Relaxed structures: KLiTiN2

In KLiTiN2, a fraction x of the Ti atoms was replaced by Hf. Every composition used one cell of 10 atoms with 2 of these sites, and the atoms and the lattice relaxed.

KLiTiN2 (P-4m2), relaxed in PBE (Quantum ESPRESSO):
{"group": "P-4m2", "cell": {"a": 3.557, "c": 6.119}, "sites": [["K", "1a", 0, 0, 0], ["Li", "1d", 0, 0, 0.5], ["N", "2g", 0, 0.5, 0.3596], ["Ti", "1c", 0.5, 0.5, 0.5]]}

KLiTiN2 (P-4m2), relaxed in PBEsol (VASP):
{"group": "P-4m2", "cell": {"a": 3.532, "c": 6.037}, "sites": [["K", "1a", 0, 0, 0], ["Li", "1d", 0, 0, 0.5], ["N", "2g", 0, 0.5, 0.3582], ["Ti", "1c", 0.5, 0.5, 0.5]]}

K2Li2HfTiN4 (I-42m), relaxed in PBEsol (VASP):
{"group": "I-42m", "cell": {"a": 5.134, "c": 12.135}, "sites": [["Hf", "2a", 0, 0, 0], ["K", "4d", 0, 0.5, 0.25], ["Li", "4c", 0, 0.5, 0], ["N", "8i", 0.2417, 0.2417, 0.428], ["Ti", "2b", 0, 0, 0.5]]}

KLiHfN2 (P-4m2), relaxed in PBE (Quantum ESPRESSO):
{"group": "P-4m2", "cell": {"a": 3.774, "c": 6.193}, "sites": [["Hf", "1c", 0.5, 0.5, 0.5], ["K", "1a", 0, 0, 0], ["Li", "1d", 0, 0, 0.5], ["N", "2g", 0, 0.5, 0.3544]]}

KLiHfN2 (P-4m2), relaxed in PBEsol (CP2K):
{"group": "P-4m2", "cell": {"a": 3.736, "c": 6.102}, "sites": [["Hf", "1c", 0.5, 0.5, 0.5], ["K", "1a", 0, 0, 0], ["Li", "1d", 0, 0, 0.5], ["N", "2g", 0, 0.5, 0.3547]]}
